Relaxed structures: Pm-3n Nb3Sn(110) on Im-3m W(110)

1 cell of Nb3Sn(110) on 6 of W(110), with [001] along [1-1-1]; the film is strained by +3.4% and +3.4% in the plane and −3.0% along its normal. The learned potential PET-MAD placed the film on the substrate, for up to three pairs of terminations. DFT then relaxed up to 6 Å on each side of the interface, with the rest of the substrate held and the rest of the film rigid, and the same atoms of each slab alone.

The interface (24 Nb, 8 Sn and 36 W atoms), relaxed in r2SCAN+rVV10:
68
Lattice="-5.4713 0 0 0 -7.7376 0 0 0 40.32" pbc="T T F"
W -4.559 -6.445 6.977
W -1.823 -6.445 6.977
W -5.47 -3.866 6.977
W -2.735 -3.866 6.977
W -3.647 -1.287 6.977
W -0.911 -1.287 6.977
W -5.47 -7.736 9.129
W -2.734 -7.736 9.129
W -3.646 -5.157 9.129
W -0.911 -5.157 9.129
W -4.558 -2.578 9.129
W -1.823 -2.578 9.129
W -4.559 -6.448 11.356
W -1.824 -6.448 11.356
W -2.736 -3.869 11.356
W 0 -3.869 11.356
W -3.647 -1.29 11.356
W -0.912 -1.29 11.356
W -3.649 -5.152 13.58
W -0.91 -5.156 13.6
W -4.562 -2.581 13.6
W -1.823 -2.586 13.58
W -2.736 0 13.597
W 0 0 13.582
W -4.565 -6.441 15.816
W -1.816 -6.424 15.806
W -2.736 -3.868 15.839
W -0.001 -3.868 15.848
W -3.657 -1.312 15.806
W -0.908 -1.296 15.816
W -0.001 -7.737 17.975
W -3.672 -5.097 18.025
W -1.801 -2.639 18.025
W -2.737 0.001 17.97
W -0.937 -5.197 18.193
W -4.536 -2.538 18.193
Nb -4.114 -6.653 20.006
Nb -1.361 -1.082 20.006
Nb -2.737 -3.867 20.571
Nb -0.002 -3.867 20.554
Nb -1.373 -6.673 21.519
Nb -4.103 -1.06 21.518
Sn -4.087 -5.736 22.623
Sn -1.389 -1.997 22.622
Nb -1.355 -4.875 23.343
Nb -4.12 -2.858 23.343
Nb -0.003 -7.735 24.332
Nb -2.738 -7.735 24.37
Nb -4.106 -4.813 25.281
Nb -1.37 -2.919 25.282
Sn -1.37 -5.801 26.148
Sn -4.106 -1.932 26.149
Nb -4.106 -6.788 27.016
Nb -1.37 -0.944 27.016
Nb -2.737 -3.867 27.964
Nb -0.002 -3.868 27.965
Nb -1.373 -6.783 28.955
Nb -4.105 -0.945 28.955
Sn -4.107 -5.814 29.747
Sn -1.369 -1.917 29.744
Nb -1.371 -4.726 30.664
Nb -4.108 -3.001 30.671
Nb -2.738 -7.735 31.556
Nb -0.004 -7.732 31.558
Nb -4.113 -4.879 32.488
Nb -1.375 -2.832 32.487
Sn -1.376 -5.753 33.337
Sn -4.11 -1.968 33.344

The strained slab of Pm-3n Nb3Sn(110) alone (24 Nb and 8 Sn atoms), relaxed in r2SCAN+rVV10:
32
Lattice="-5.4713 0 0 0 -7.7376 0 0 0 26.88" pbc="T T F"
Nb -4.124 -6.572 6.729
Nb -1.386 -1.15 6.729
Nb -2.744 -3.861 7.705
Nb -0.008 -3.863 7.705
Nb -1.376 -6.866 8.209
Nb -4.112 -0.858 8.209
Sn -4.112 -5.865 9.407
Sn -1.376 -1.859 9.406
Nb -1.377 -4.81 10.09
Nb -4.113 -2.913 10.09
Nb -2.744 -7.731 11.181
Nb -0.008 -7.73 11.181
Nb -4.112 -4.809 12.061
Nb -1.376 -2.915 12.061
Sn -1.376 -5.796 12.928
Sn -4.112 -1.928 12.929
Nb -4.111 -6.783 13.795
Nb -1.376 -0.94 13.795
Nb -2.743 -3.863 14.743
Nb -0.008 -3.863 14.744
Nb -1.379 -6.779 15.735
Nb -4.111 -0.941 15.735
Sn -4.112 -5.809 16.527
Sn -1.375 -1.913 16.523
Nb -1.377 -4.721 17.444
Nb -4.114 -2.996 17.451
Nb -2.743 -7.731 18.335
Nb -0.01 -7.728 18.338
Nb -4.118 -4.875 19.268
Nb -1.38 -2.827 19.267
Sn -1.381 -5.749 20.117
Sn -4.115 -1.964 20.124

The interface (24 Nb, 8 Sn and 36 W atoms), relaxed in r2SCAN+rVV10:
68
Lattice="-5.4713 0 0 0 -7.7376 0 0 0 40.32" pbc="T T F"
W -4.559 -6.445 6.771
W -1.823 -6.445 6.771
W -5.47 -3.866 6.771
W -2.735 -3.866 6.771
W -3.647 -1.287 6.771
W -0.911 -1.287 6.771
W -5.47 -7.736 8.922
W -2.734 -7.736 8.922
W -3.646 -5.157 8.922
W -0.911 -5.157 8.922
W -4.558 -2.578 8.922
W -1.823 -2.578 8.922
W -4.559 -6.448 11.15
W -1.824 -6.448 11.15
W -2.736 -3.869 11.15
W 0 -3.869 11.15
W -3.647 -1.29 11.15
W -0.912 -1.29 11.15
W -2.737 -7.733 13.383
W -0.002 -7.732 13.39
W -3.646 -5.156 13.385
W -0.913 -5.162 13.384
W -4.562 -2.577 13.38
W -1.824 -2.579 13.386
W -4.545 -6.433 15.63
W -2.758 -3.89 15.623
W 0 -3.882 15.613
W -3.646 -1.28 15.603
W -0.919 -1.283 15.593
W -1.842 -6.443 15.651
W -5.406 -7.686 17.756
W -0.913 -5.197 17.85
W -4.619 -2.608 17.785
W -1.872 -2.607 17.755
W -2.737 -7.729 17.9
W -3.633 -5.129 18.099
Sn -0.861 -1.121 19.907
Nb -0.524 -3.916 20.033
Nb -3.556 -1.754 20.035
Nb -4.638 -6.528 20.466
Nb -2.003 -6.411 20.526
Nb -3.282 -3.962 21.785
Nb -0.332 -2.26 22.252
Sn -3.158 -1.007 22.745
Sn -0.514 -5.063 22.754
Nb -3.236 -5.879 23.533
Nb -0.477 -0.089 23.638
Nb -4.564 -3.073 24.599
Nb -1.873 -3.084 24.589
Nb -0.487 -6.012 25.501
Nb -3.224 -0.168 25.501
Sn -3.223 -5.024 26.369
Sn -0.488 -1.155 26.368
Nb -0.487 -4.036 27.235
Nb -3.223 -2.142 27.235
Nb -4.591 -6.96 28.185
Nb -1.854 -6.959 28.184
Nb -3.223 -4.018 29.193
Nb -0.49 -2.113 29.207
Sn -0.488 -5.04 29.909
Sn -3.225 -1.148 29.942
Nb -3.225 -6.087 30.901
Nb -0.491 -0.073 31.079
Nb -4.606 -3.131 31.696
Nb -1.837 -3.131 31.696
Nb -3.22 -0.14 32.612
Nb -0.486 -5.76 32.65
Sn -3.221 -5.022 33.579

The strained slab of Pm-3n Nb3Sn(110) alone (24 Nb and 8 Sn atoms), relaxed in r2SCAN+rVV10:
32
Lattice="-5.4713 0 0 0 -7.7376 0 0 0 28" pbc="T T F"
Sn -0.558 -1.081 6.794
Nb -3.292 -1.781 7.701
Nb -0.601 -3.945 7.771
Nb -4.62 -6.975 8.679
Nb -1.921 -6.961 8.681
Nb -3.259 -3.927 9.33
Nb -0.529 -2.19 9.474
Sn -0.525 -4.988 10.421
Sn -3.267 -1.179 10.448
Nb -3.265 -5.966 11.17
Nb -0.534 -0.153 11.18
Nb -4.631 -3.077 12.225
Nb -1.904 -3.077 12.223
Nb -0.532 -5.985 13.127
Nb -3.268 -0.141 13.126
Sn -3.268 -4.998 13.994
Sn -0.532 -1.129 13.993
Nb -0.532 -4.01 14.861
Nb -3.267 -2.116 14.861
Nb -4.635 -6.934 15.81
Nb -1.898 -6.933 15.809
Nb -3.268 -3.992 16.818
Nb -0.535 -2.087 16.832
Sn -0.532 -5.014 17.535
Sn -3.269 -1.122 17.567
Nb -3.269 -6.06 18.526
Nb -0.535 -0.047 18.704
Nb -4.65 -3.105 19.321
Nb -1.881 -3.105 19.322
Nb -3.264 -0.114 20.237
Nb -0.531 -5.734 20.275
Sn -3.266 -4.996 21.204
